Relaxed structures from a DFT study of an adatom of Ni on free-standing monolayer 1T-ZrS2

They can include metastable forms and reference structures, such as a clean host or a free molecule. Learned potentials proposed many of the starting structures, and made any amorphous part.

A slab (NiS72Zr36), relaxed in HSE06:
109
Lattice="22.0655 0 0 -11.0328 19.1093 0 0 0 19" pbc="T T F"
S 1.847 1.068 7.923
S 5.507 1.056 7.945
S 9.19 1.06 7.94
S 12.876 1.06 7.94
S 16.559 1.056 7.945
S 20.219 1.068 7.923
S 0 4.248 7.94
S 3.679 4.248 7.941
S 7.352 4.244 7.941
S 11.033 4.247 7.939
S 14.714 4.244 7.941
S 18.387 4.247 7.94
S -1.839 7.432 7.943
S 1.839 7.432 7.943
S 5.515 7.433 7.941
S 9.195 7.436 7.942
S 12.871 7.436 7.941
S 16.551 7.432 7.941
S -3.677 10.616 7.943
S 0 10.616 7.944
S 3.678 10.616 7.944
S 7.355 10.615 7.942
S 11.033 10.627 7.946
S 14.711 10.615 7.942
S -5.515 13.8 7.94
S -1.838 13.801 7.943
S 1.839 13.801 7.943
S 5.515 13.8 7.94
S 9.193 13.791 7.925
S 12.873 13.791 7.924
S -7.345 16.989 7.923
S -3.676 16.986 7.94
S 0 16.984 7.94
S 3.677 16.986 7.94
S 7.346 16.99 7.924
S 11.033 16.985 7.87
Zr 0 0.001 9.337
Zr -9.193 15.924 9.338
Zr 9.193 15.923 9.339
Zr 11.033 0.002 9.369
Zr -1.839 3.186 9.37
Zr 1.84 3.185 9.37
Zr 5.512 3.182 9.378
Zr 9.193 3.184 9.37
Zr 12.873 3.184 9.37
Zr 16.555 3.181 9.378
Zr -3.679 6.369 9.376
Zr 0.001 6.37 9.374
Zr 3.679 6.369 9.376
Zr 7.357 6.369 9.37
Zr 11.033 6.371 9.371
Zr 14.709 6.369 9.37
Zr -5.517 9.554 9.377
Zr -1.839 9.554 9.376
Zr 1.839 9.555 9.376
Zr 5.517 9.553 9.377
Zr 9.195 9.56 9.379
Zr 12.872 9.56 9.379
Zr -7.355 12.738 9.371
Zr -3.676 12.739 9.374
Zr 0 12.74 9.376
Zr 3.678 12.739 9.374
Zr 7.355 12.738 9.371
Zr 11.033 12.756 9.359
Zr -5.515 15.924 9.37
Zr -1.838 15.926 9.376
Zr 1.838 15.926 9.376
Zr 5.515 15.925 9.37
Zr -7.369 19.1 9.357
Zr -3.682 19.106 9.378
Zr 3.683 19.107 9.378
Zr 7.37 19.101 9.358
S 0 2.109 10.795
S 3.675 2.121 10.802
S 7.355 2.123 10.807
S 11.033 2.123 10.803
S 14.711 2.123 10.807
S 18.391 2.121 10.802
S -1.838 5.305 10.806
S 1.838 5.306 10.806
S 5.518 5.309 10.807
S 9.194 5.308 10.804
S 12.872 5.308 10.804
S 16.548 5.309 10.806
S -3.678 8.493 10.809
S 0 8.492 10.809
S 3.678 8.493 10.809
S 7.355 8.491 10.807
S 11.033 8.494 10.808
S 14.711 8.491 10.807
S -5.518 11.679 10.807
S -1.839 11.678 10.809
S 1.84 11.678 10.809
S 5.518 11.68 10.807
S 9.194 11.681 10.803
S 12.872 11.681 10.803
S 11.033 14.838 10.83
S -7.367 14.87 10.796
S -3.68 14.864 10.806
S 0 14.863 10.809
S 3.68 14.864 10.806
S 7.368 14.87 10.796
S -5.519 18.047 10.802
S -1.837 18.048 10.806
S 1.837 18.048 10.806
S 5.519 18.046 10.802
S -9.172 18.06 10.828
S 9.172 18.061 10.829
Ni 11.033 16.987 11.13

A slab (NiS72Zr36, charge -1, net moment 1 μB), relaxed in r2SCAN+rVV10:
109
Lattice="22.0701 0 0 -11.035 19.1132 0 0 0 19" pbc="T T F"
S 20.231 1.062 7.867
S 1.855 1.074 7.959
S 5.52 1.063 7.976
S 9.196 1.063 7.987
S 12.871 1.063 7.977
S 16.535 1.075 7.959
S 3.666 4.241 7.991
S 7.355 4.246 7.987
S 11.037 4.246 7.988
S 14.725 4.241 7.992
S 0.019 4.255 7.958
S 18.372 4.255 7.958
S -1.839 7.437 7.977
S 1.842 7.435 7.976
S 5.515 7.432 7.987
S 9.196 7.433 7.982
S 12.876 7.432 7.988
S 16.55 7.435 7.977
S -3.681 10.619 7.985
S 0.003 10.619 7.985
S 3.679 10.618 7.987
S 7.357 10.622 7.988
S 11.035 10.622 7.989
S 14.713 10.618 7.988
S -5.519 13.802 7.985
S -1.839 13.805 7.984
S 1.84 13.803 7.986
S 5.517 13.801 7.978
S 9.196 13.818 7.994
S 12.874 13.801 7.978
S -7.354 16.988 7.978
S -3.677 16.992 7.985
S -0.001 16.992 7.986
S 3.676 16.988 7.979
S 7.36 16.969 7.96
S 11.032 16.969 7.96
Zr 0.002 -0.002 9.355
Zr 3.675 0.003 9.419
Zr 7.354 0.006 9.43
Zr 11.037 0.007 9.43
Zr 14.716 0.001 9.418
Zr 18.392 -0.001 9.352
Zr -1.839 3.187 9.351
Zr 1.812 3.171 9.43
Zr 5.505 3.186 9.427
Zr 9.196 3.188 9.426
Zr 12.888 3.185 9.429
Zr 16.58 3.169 9.431
Zr -3.676 6.368 9.417
Zr -0.001 6.369 9.417
Zr 3.672 6.361 9.427
Zr 7.354 6.37 9.424
Zr 11.039 6.369 9.425
Zr 14.721 6.359 9.428
Zr -1.84 9.556 9.42
Zr 1.843 9.552 9.429
Zr 5.519 9.556 9.426
Zr 9.196 9.561 9.425
Zr 12.873 9.555 9.426
Zr 16.549 9.551 9.431
Zr -3.681 12.741 9.426
Zr 0.002 12.741 9.426
Zr 3.685 12.742 9.429
Zr 14.707 12.742 9.431
Zr 7.361 12.754 9.43
Zr 11.03 12.754 9.431
Zr -9.198 15.931 9.417
Zr -5.519 15.929 9.421
Zr -1.84 15.931 9.427
Zr 1.839 15.929 9.423
Zr 5.518 15.932 9.42
Zr 9.195 15.955 9.433
S 0.016 2.134 10.892
S 3.676 2.115 10.866
S 7.357 2.124 10.869
S 11.035 2.124 10.87
S 14.716 2.115 10.867
S 18.376 2.133 10.892
S -1.839 5.285 10.851
S 1.829 5.312 10.865
S 5.514 5.308 10.875
S 9.196 5.309 10.867
S 12.877 5.308 10.876
S 16.562 5.312 10.866
S -3.674 8.491 10.863
S -0.004 8.491 10.862
S 3.678 8.495 10.869
S 7.356 8.495 10.867
S 11.035 8.495 10.868
S 14.713 8.495 10.87
S -5.517 11.68 10.873
S -1.839 11.679 10.866
S 1.839 11.68 10.872
S 5.517 11.68 10.87
S 9.195 11.683 10.877
S 12.874 11.68 10.87
S -7.358 14.871 10.864
S -3.68 14.867 10.866
S 0.001 14.867 10.867
S 3.68 14.871 10.864
S 7.35 14.873 10.868
S 11.043 14.873 10.868
S 9.196 18.033 10.893
S -9.216 18.063 10.853
S -5.523 18.051 10.863
S -1.839 18.052 10.872
S 1.844 18.051 10.864
S 5.538 18.064 10.852
Ni 20.23 1.063 11.133

A slab (NiS72Zr36, charge -1, net moment 1 μB), relaxed in HSE06:
109
Lattice="22.0655 0 0 -11.0328 19.1093 0 0 0 19" pbc="T T F"
S 16.538 1.07 7.949
S 20.228 1.062 7.878
S 0.013 4.252 7.95
S 18.376 4.252 7.95
S 7.357 16.972 7.95
S 1.85 1.07 7.95
S 5.516 1.061 7.957
S 9.194 1.06 7.962
S 12.872 1.061 7.956
S 3.662 4.237 7.969
S 7.352 4.244 7.96
S 11.037 4.244 7.96
S 14.727 4.237 7.968
S -1.838 7.432 7.961
S 1.838 7.431 7.957
S 5.512 7.43 7.96
S 9.194 7.432 7.954
S 12.876 7.43 7.96
S 16.551 7.431 7.956
S -3.678 10.616 7.963
S 0.001 10.616 7.963
S 3.677 10.617 7.962
S 7.355 10.621 7.961
S 11.034 10.621 7.961
S 14.712 10.617 7.962
S -5.517 13.801 7.964
S -1.839 13.801 7.962
S 1.84 13.801 7.963
S 5.516 13.802 7.957
S 9.195 13.82 7.969
S 12.872 13.802 7.957
S -7.354 16.986 7.962
S -3.677 16.987 7.963
S 0 16.987 7.963
S 3.677 16.986 7.961
S 11.032 16.972 7.95
Zr 3.668 0.002 9.395
Zr 7.35 0.007 9.4
Zr 11.039 0.007 9.399
Zr 14.722 0.002 9.394
Zr 18.395 0.004 9.364
Zr 22.06 0.003 9.367
Zr 1.806 3.166 9.405
Zr 5.5 3.183 9.397
Zr 9.194 3.186 9.39
Zr 12.889 3.183 9.396
Zr 16.582 3.166 9.404
Zr 20.227 3.178 9.365
Zr -3.673 6.359 9.394
Zr -0.003 6.36 9.394
Zr 3.668 6.356 9.397
Zr 7.351 6.367 9.387
Zr 11.038 6.367 9.387
Zr 14.721 6.356 9.396
Zr 1.842 9.547 9.4
Zr 16.546 9.546 9.4
Zr -1.839 9.551 9.396
Zr 5.518 9.554 9.39
Zr 9.194 9.56 9.387
Zr 12.871 9.554 9.39
Zr -3.681 12.738 9.396
Zr 0.004 12.738 9.395
Zr 3.687 12.741 9.399
Zr 14.702 12.741 9.4
Zr 7.362 12.755 9.397
Zr 11.026 12.755 9.397
Zr -9.201 15.932 9.394
Zr -5.52 15.926 9.397
Zr -1.839 15.928 9.395
Zr 1.842 15.926 9.396
Zr 5.524 15.933 9.394
Zr 9.194 15.962 9.405
S 3.679 2.115 10.834
S 7.357 2.125 10.829
S 11.032 2.125 10.829
S 14.71 2.115 10.833
S -1.839 5.296 10.836
S 1.832 5.313 10.833
S 5.516 5.308 10.834
S 9.194 5.309 10.823
S 12.873 5.307 10.833
S 16.556 5.313 10.833
S -3.675 8.492 10.828
S -0.002 8.492 10.829
S 3.68 8.493 10.829
S 7.356 8.493 10.823
S 11.032 8.492 10.823
S 14.709 8.493 10.829
S -5.516 11.678 10.832
S -1.838 11.678 10.829
S 1.839 11.678 10.831
S 5.517 11.676 10.829
S 9.194 11.679 10.834
S 12.871 11.676 10.83
S -7.354 14.865 10.829
S -3.677 14.863 10.829
S 0 14.863 10.829
S 3.677 14.865 10.829
S 7.348 14.866 10.833
S 11.041 14.866 10.834
S -5.517 18.046 10.829
S -1.838 18.048 10.832
S 1.841 18.047 10.828
S -9.203 18.053 10.837
S 5.527 18.054 10.836
S 0.027 2.139 10.875
S 18.362 2.138 10.875
S 9.194 18.017 10.875
Ni 20.228 1.061 11.122

A slab (NiS72Zr36, charge -2), relaxed in r2SCAN+rVV10:
109
Lattice="22.0701 0 0 -11.035 19.1132 0 0 0 19" pbc="T T F"
S 20.229 1.062 7.876
S 1.855 1.077 7.975
S 5.52 1.062 7.984
S 9.195 1.063 8.001
S 12.871 1.063 7.986
S 16.534 1.077 7.978
S 3.662 4.238 8.006
S 7.355 4.245 8
S 11.037 4.245 8.002
S 14.728 4.239 8.01
S 0.02 4.255 7.976
S 18.368 4.255 7.978
S -1.841 7.437 7.995
S 1.84 7.435 7.984
S 5.515 7.432 8
S 9.196 7.432 7.989
S 12.877 7.432 8.003
S 16.549 7.434 7.987
S -3.682 10.618 8.001
S 0.001 10.618 7.999
S 3.678 10.618 8
S 7.356 10.621 8
S 11.035 10.62 8.002
S 14.712 10.617 8.003
S -5.52 13.801 8
S -1.84 13.803 7.994
S 1.839 13.802 7.999
S 5.516 13.801 7.984
S 9.195 13.82 8.007
S 12.874 13.8 7.985
S -7.353 16.987 7.993
S -3.678 16.991 7.999
S -0.002 16.991 7.999
S 3.674 16.987 7.994
S 7.36 16.967 7.976
S 11.03 16.966 7.975
Zr -0.001 -0.001 9.372
Zr 3.67 0.002 9.432
Zr 7.351 0.008 9.447
Zr 11.039 0.008 9.448
Zr 14.72 0 9.435
Zr 18.39 -0.001 9.374
Zr -1.84 3.185 9.373
Zr 5.5 3.185 9.442
Zr 9.195 3.187 9.439
Zr 12.891 3.184 9.445
Zr -3.675 6.364 9.436
Zr -0.003 6.364 9.433
Zr 3.669 6.356 9.441
Zr 7.352 6.368 9.438
Zr 11.039 6.368 9.44
Zr 14.723 6.356 9.446
Zr 1.843 9.548 9.446
Zr 16.547 9.547 9.45
Zr -1.84 9.554 9.44
Zr 5.519 9.555 9.437
Zr 9.195 9.562 9.439
Zr 12.872 9.555 9.44
Zr -3.683 12.739 9.442
Zr 0.003 12.739 9.44
Zr 3.687 12.742 9.446
Zr 14.703 12.742 9.448
Zr 7.364 12.757 9.443
Zr 11.027 12.757 9.443
Zr -9.2 15.934 9.433
Zr -5.52 15.929 9.439
Zr -1.84 15.932 9.44
Zr 1.84 15.928 9.438
Zr 5.521 15.933 9.433
Zr 1.806 3.167 9.457
Zr 16.584 3.166 9.46
Zr 9.195 15.964 9.457
S 0.019 2.134 10.92
S 3.676 2.111 10.886
S 7.357 2.124 10.886
S 11.032 2.124 10.888
S 14.714 2.11 10.889
S 18.371 2.134 10.922
S -1.839 5.287 10.882
S 1.828 5.314 10.886
S 5.513 5.307 10.898
S 9.194 5.308 10.883
S 12.876 5.307 10.901
S 16.564 5.314 10.89
S -3.674 8.492 10.883
S -0.004 8.491 10.88
S 3.679 8.495 10.885
S 7.355 8.495 10.882
S 11.034 8.495 10.884
S 14.711 8.495 10.889
S -5.518 11.681 10.895
S -1.839 11.679 10.883
S 1.838 11.68 10.893
S 5.517 11.678 10.885
S 9.194 11.683 10.898
S 12.873 11.679 10.888
S -7.358 14.871 10.881
S -3.68 14.866 10.883
S 0 14.866 10.882
S 3.678 14.87 10.88
S 7.346 14.872 10.886
S 11.044 14.873 10.886
S -5.523 18.049 10.88
S 1.843 18.048 10.881
S 9.195 18.027 10.92
S -9.215 18.062 10.88
S -1.84 18.05 10.894
S 5.535 18.061 10.882
Ni 20.229 1.061 11.124

A slab (NiS72Zr36, charge -2, net moment 2 μB), relaxed in r2SCAN+rVV10:
109
Lattice="22.0701 0 0 -11.035 19.1132 0 0 0 19" pbc="T T F"
S 20.229 1.065 7.871
S 1.856 1.075 7.956
S 5.519 1.065 7.979
S 9.196 1.063 7.982
S 12.872 1.065 7.978
S 16.537 1.075 7.958
S 3.666 4.242 7.992
S 7.354 4.247 7.99
S 11.038 4.247 7.986
S 14.727 4.24 7.995
S 0.019 4.255 7.963
S 18.374 4.255 7.96
S -1.837 7.437 7.976
S 1.841 7.436 7.981
S 5.516 7.433 7.987
S 9.196 7.434 7.986
S 12.877 7.433 7.985
S 16.55 7.436 7.979
S -3.681 10.619 7.987
S 0.004 10.619 7.984
S 3.679 10.619 7.991
S 7.357 10.621 7.989
S 11.034 10.622 7.99
S 14.714 10.619 7.985
S -5.518 13.803 7.979
S -1.84 13.806 7.985
S 1.841 13.802 7.981
S 5.517 13.803 7.981
S 9.196 13.818 7.989
S 12.873 13.803 7.98
S -7.355 16.989 7.981
S -3.677 16.992 7.981
S -0.001 16.992 7.986
S 3.677 16.987 7.977
S 7.36 16.97 7.962
S 11.033 16.97 7.958
Zr 3.675 0 9.421
Zr 7.353 0.003 9.432
Zr 11.039 0.004 9.431
Zr -1.835 3.187 9.358
Zr 1.815 3.171 9.437
Zr 5.506 3.183 9.432
Zr 9.196 3.185 9.428
Zr 12.888 3.183 9.431
Zr 16.58 3.169 9.436
Zr -3.674 6.369 9.421
Zr 0 6.37 9.424
Zr 3.673 6.36 9.434
Zr 7.354 6.37 9.43
Zr 11.04 6.37 9.429
Zr 14.722 6.361 9.431
Zr -1.839 9.558 9.426
Zr 1.843 9.552 9.435
Zr 5.519 9.557 9.432
Zr 9.197 9.562 9.431
Zr 12.875 9.559 9.429
Zr 16.551 9.552 9.433
Zr -3.68 12.743 9.429
Zr 0.003 12.742 9.43
Zr 3.685 12.743 9.435
Zr 14.709 12.744 9.433
Zr 7.363 12.754 9.433
Zr 11.03 12.755 9.433
Zr -9.198 15.93 9.421
Zr -5.519 15.929 9.425
Zr -1.84 15.93 9.429
Zr 1.839 15.928 9.426
Zr 5.52 15.93 9.425
Zr 9.196 15.957 9.435
Zr -11.032 19.11 9.358
Zr 3.684 19.11 9.419
Zr 7.359 19.109 9.357
S 0.02 2.132 10.903
S 3.679 2.112 10.872
S 7.359 2.122 10.877
S 11.037 2.123 10.873
S 14.717 2.112 10.873
S 18.377 2.132 10.899
S -1.837 5.286 10.858
S 1.831 5.311 10.878
S 5.517 5.306 10.881
S 9.198 5.307 10.876
S 12.879 5.306 10.879
S 16.565 5.312 10.874
S -3.674 8.491 10.872
S -0.001 8.491 10.87
S 3.68 8.494 10.88
S 7.359 8.494 10.874
S 11.037 8.494 10.875
S 14.715 8.494 10.874
S -5.515 11.679 10.876
S -1.838 11.679 10.878
S 1.841 11.679 10.877
S 5.519 11.679 10.882
S 9.198 11.682 10.882
S 12.877 11.679 10.88
S -7.357 14.87 10.873
S -3.676 14.865 10.871
S 0.002 14.866 10.875
S 3.682 14.869 10.87
S 7.351 14.872 10.877
S 11.045 14.871 10.873
S -5.521 18.049 10.875
S -1.837 18.05 10.875
S 1.845 18.049 10.873
S 9.198 18.029 10.905
S -9.213 18.061 10.858
S 5.538 18.061 10.857
Ni 20.232 1.061 11.129

A slab (NiS72Zr36, charge -2), relaxed in HSE06:
109
Lattice="22.0655 0 0 -11.0328 19.1093 0 0 0 19" pbc="T T F"
S 20.227 1.062 7.888
S 1.855 1.075 7.978
S 5.517 1.061 7.981
S 9.194 1.061 7.994
S 12.871 1.061 7.98
S 16.533 1.074 7.977
S 3.661 4.237 7.998
S 7.353 4.244 7.991
S 11.036 4.244 7.991
S 14.727 4.237 7.997
S 0.019 4.254 7.978
S 18.37 4.254 7.977
S -1.838 7.434 7.99
S 1.839 7.433 7.98
S 5.513 7.431 7.991
S 9.194 7.432 7.98
S 12.876 7.431 7.991
S 16.55 7.433 7.98
S -3.679 10.616 7.995
S 0.002 10.616 7.995
S 3.678 10.617 7.994
S 7.354 10.621 7.991
S 11.034 10.621 7.991
S 14.711 10.617 7.995
S -5.517 13.8 7.995
S -1.839 13.801 7.993
S 1.84 13.8 7.995
S 5.516 13.801 7.981
S 9.194 13.821 7.998
S 12.873 13.801 7.981
S -7.353 16.985 7.991
S -3.677 16.988 7.995
S 0 16.988 7.995
S 3.676 16.985 7.991
S 7.358 16.966 7.978
S 11.03 16.967 7.978
Zr 3.659 0.002 9.425
Zr 7.346 0.011 9.434
Zr 11.043 0.011 9.433
Zr 14.73 0.002 9.424
Zr 18.398 0.006 9.391
Zr 22.056 0.006 9.392
Zr 1.796 3.16 9.447
Zr 5.492 3.183 9.426
Zr 9.194 3.186 9.421
Zr 12.896 3.183 9.426
Zr 16.592 3.16 9.445
Zr 20.227 3.173 9.392
Zr 3.664 6.35 9.426
Zr 14.725 6.35 9.426
Zr -3.669 6.352 9.423
Zr -0.007 6.353 9.424
Zr 7.348 6.366 9.418
Zr 11.04 6.366 9.418
Zr -1.838 9.548 9.429
Zr 1.844 9.541 9.433
Zr 16.545 9.541 9.434
Zr 5.517 9.554 9.421
Zr 9.194 9.563 9.418
Zr 12.871 9.554 9.421
Zr -3.683 12.736 9.429
Zr 0.006 12.736 9.428
Zr 3.692 12.743 9.433
Zr 14.697 12.743 9.434
Zr 7.366 12.762 9.427
Zr 11.022 12.762 9.427
Zr -9.205 15.94 9.425
Zr -5.522 15.928 9.43
Zr -1.839 15.931 9.428
Zr 1.845 15.928 9.429
Zr 5.528 15.94 9.424
Zr 9.194 15.975 9.447
S 0.031 2.141 10.916
S 3.679 2.111 10.869
S 7.356 2.125 10.864
S 11.033 2.125 10.863
S 14.71 2.111 10.867
S 18.357 2.141 10.914
S -1.839 5.297 10.879
S 1.828 5.315 10.868
S 5.515 5.307 10.872
S 9.194 5.309 10.855
S 12.874 5.307 10.872
S 16.56 5.315 10.867
S -3.674 8.492 10.861
S -0.003 8.492 10.861
S 3.68 8.493 10.864
S 7.356 8.493 10.856
S 11.032 8.493 10.855
S 14.709 8.493 10.864
S -5.517 11.677 10.868
S -1.838 11.678 10.863
S 1.84 11.678 10.868
S 5.518 11.677 10.864
S 9.194 11.681 10.872
S 12.87 11.677 10.864
S -7.354 14.866 10.861
S -3.677 14.863 10.863
S 0 14.863 10.863
S 3.677 14.866 10.861
S 7.344 14.869 10.869
S 11.044 14.869 10.869
S -5.518 18.046 10.861
S -1.838 18.049 10.868
S 1.841 18.046 10.86
S 9.194 18.013 10.915
S -9.203 18.053 10.879
S 5.526 18.054 10.879
Ni 20.226 1.063 11.112

A slab (NiS72Zr36, charge +2, net moment 2 μB), relaxed in HSE06:
109
Lattice="22.0655 0 0 -11.0328 19.1093 0 0 0 19" pbc="T T F"
S 11.034 16.985 7.566
S 1.907 1.077 7.658
S 20.16 1.077 7.66
S 0.001 4.251 7.714
S -1.852 7.427 7.743
S 1.854 7.427 7.742
S -3.687 10.605 7.742
S 0.001 10.616 7.739
S 3.689 10.606 7.743
S 9.215 13.735 7.66
S 12.853 13.735 7.659
S -5.51 13.798 7.713
S -1.834 13.814 7.742
S 1.837 13.815 7.743
S 5.513 13.798 7.715
S -7.307 17.036 7.657
S 7.309 17.036 7.66
S 5.573 1.093 7.78
S 16.495 1.093 7.783
S 3.724 4.245 7.772
S 18.344 4.245 7.774
S 5.549 7.413 7.793
S 16.52 7.413 7.795
S 7.38 10.577 7.773
S 11.034 10.552 7.781
S 14.688 10.577 7.772
S -3.654 17.025 7.772
S 0.002 17.021 7.794
S 3.657 17.025 7.774
S 9.203 1.084 7.857
S 12.866 1.084 7.859
S 7.38 4.24 7.857
S 11.035 4.246 7.896
S 14.688 4.24 7.859
S 9.212 7.413 7.857
S 12.856 7.413 7.858
Zr 0 0.072 8.889
Zr -9.13 15.888 8.889
Zr 9.132 15.888 8.891
Zr 3.787 0.062 9.107
Zr 18.279 0.062 9.11
Zr -1.843 3.221 9.146
Zr 1.845 3.22 9.144
Zr 11.034 12.614 9.11
Zr -7.325 12.717 9.144
Zr 7.328 12.717 9.146
Zr -5.481 15.91 9.143
Zr 5.483 15.91 9.147
Zr -3.674 6.383 9.192
Zr 0.001 6.384 9.155
Zr 3.677 6.382 9.191
Zr -5.503 9.549 9.192
Zr 5.505 9.549 9.191
Zr -1.833 9.556 9.172
Zr 1.836 9.556 9.172
Zr -3.663 12.731 9.154
Zr 0.001 12.734 9.172
Zr 3.666 12.731 9.155
Zr -1.827 15.915 9.191
Zr 1.829 15.915 9.192
Zr 11.034 0.004 9.277
Zr 5.535 3.224 9.279
Zr 9.202 3.188 9.33
Zr 12.866 3.188 9.333
Zr 16.533 3.224 9.282
Zr 7.36 6.367 9.275
Zr 11.034 6.361 9.331
Zr 14.708 6.367 9.277
Zr 9.169 9.519 9.279
Zr 12.898 9.519 9.28
Zr -3.634 19.104 9.28
Zr 3.635 19.104 9.282
S 0.002 2.045 10.496
S -7.42 14.901 10.495
S 7.424 14.901 10.498
S 11.035 14.946 10.52
S -9.264 18.006 10.518
S 9.268 18.006 10.521
S 3.64 2.084 10.604
S 18.429 2.085 10.607
S -1.821 5.289 10.6
S 1.824 5.288 10.599
S -3.665 8.499 10.622
S 0.001 8.486 10.6
S 3.668 8.499 10.621
S -5.523 11.702 10.599
S -1.844 11.681 10.6
S 1.846 11.68 10.6
S 5.526 11.701 10.6
S 9.208 11.73 10.606
S 12.861 11.73 10.605
S 0.001 14.849 10.622
S -3.701 14.858 10.599
S 3.703 14.857 10.601
S -5.568 18.032 10.604
S 5.57 18.032 10.607
S 7.332 2.109 10.716
S 11.033 2.102 10.746
S 14.735 2.109 10.719
S 5.486 5.321 10.686
S 9.177 5.318 10.745
S 12.891 5.318 10.746
S 16.582 5.321 10.688
S 7.329 8.513 10.686
S 11.034 8.52 10.717
S 14.739 8.514 10.687
S -1.842 18.013 10.687
S 1.844 18.013 10.688
Ni 11.036 16.986 11.434

A slab (NiS72Zr36, charge +1, net moment 1 μB), relaxed in HSE06:
109
Lattice="22.0655 0 0 -11.0328 19.1093 0 0 0 19" pbc="T T F"
S 1.836 1.059 7.777
S 5.528 1.072 7.777
S 9.193 1.071 7.789
S 12.873 1.071 7.789
S 16.539 1.072 7.777
S 20.23 1.058 7.778
S 0 4.238 7.787
S 3.683 4.241 7.791
S 7.357 4.247 7.8
S 14.709 4.247 7.8
S 18.384 4.241 7.792
S 11.033 4.253 7.807
S -1.839 7.424 7.779
S 1.839 7.424 7.779
S 5.523 7.426 7.788
S 9.2 7.436 7.808
S 12.866 7.436 7.809
S 16.544 7.426 7.788
S -3.68 10.61 7.771
S 0 10.61 7.768
S 3.681 10.61 7.771
S 7.366 10.608 7.791
S 11.033 10.612 7.798
S 14.7 10.608 7.791
S -5.52 13.8 7.769
S -1.839 13.8 7.762
S 1.84 13.8 7.762
S 5.521 13.8 7.769
S 9.2 13.793 7.77
S 12.866 13.793 7.77
S -7.352 16.991 7.756
S -3.675 16.995 7.771
S 0 16.994 7.767
S 3.676 16.995 7.771
S 7.353 16.992 7.756
S 11.033 16.992 7.772
Zr -9.154 15.905 9.143
Zr 9.154 15.905 9.142
Zr 0 0.018 9.183
Zr 3.726 0.031 9.164
Zr 11.033 0.004 9.209
Zr 18.341 0.031 9.165
Zr -1.842 3.197 9.219
Zr 1.843 3.197 9.219
Zr 5.526 3.204 9.24
Zr 9.198 3.187 9.237
Zr 12.868 3.187 9.237
Zr 16.541 3.204 9.24
Zr -3.675 6.374 9.213
Zr 0 6.372 9.213
Zr 3.676 6.374 9.213
Zr 7.358 6.368 9.229
Zr 11.033 6.367 9.249
Zr 14.708 6.368 9.229
Zr -5.508 9.551 9.21
Zr -1.835 9.553 9.205
Zr 1.836 9.553 9.204
Zr 5.508 9.551 9.209
Zr -7.337 12.727 9.21
Zr -3.669 12.735 9.194
Zr 0 12.735 9.194
Zr 3.67 12.735 9.194
Zr 7.337 12.727 9.209
Zr 11.033 12.684 9.189
Zr -5.493 15.92 9.2
Zr -1.831 15.92 9.192
Zr 1.831 15.92 9.192
Zr 5.493 15.921 9.2
Zr -3.657 19.106 9.228
Zr 3.657 19.106 9.228
Zr 9.18 9.54 9.254
Zr 12.886 9.54 9.254
S 0 2.101 10.646
S 3.677 2.105 10.642
S 18.389 2.105 10.642
S -1.837 5.304 10.65
S 1.838 5.304 10.65
S -3.673 8.495 10.644
S 0 8.493 10.641
S 3.674 8.495 10.644
S -5.512 11.684 10.64
S -1.838 11.68 10.631
S 1.839 11.68 10.631
S 5.513 11.684 10.64
S 9.199 11.696 10.649
S 12.867 11.696 10.649
S -7.365 14.875 10.624
S -3.677 14.862 10.63
S 0 14.86 10.627
S 3.677 14.862 10.63
S 7.365 14.875 10.624
S -5.52 18.047 10.628
S -1.833 18.037 10.643
S 1.834 18.037 10.643
S 5.521 18.047 10.628
S 7.355 2.118 10.66
S 11.033 2.114 10.661
S 14.712 2.118 10.661
S 5.511 5.312 10.662
S 9.189 5.308 10.671
S 12.877 5.308 10.671
S 16.555 5.312 10.662
S 7.343 8.496 10.665
S 11.033 8.498 10.677
S 14.723 8.496 10.665
S 11.033 14.863 10.672
S -9.133 18.052 10.685
S 9.135 18.051 10.685
Ni 11.034 17.039 11.244
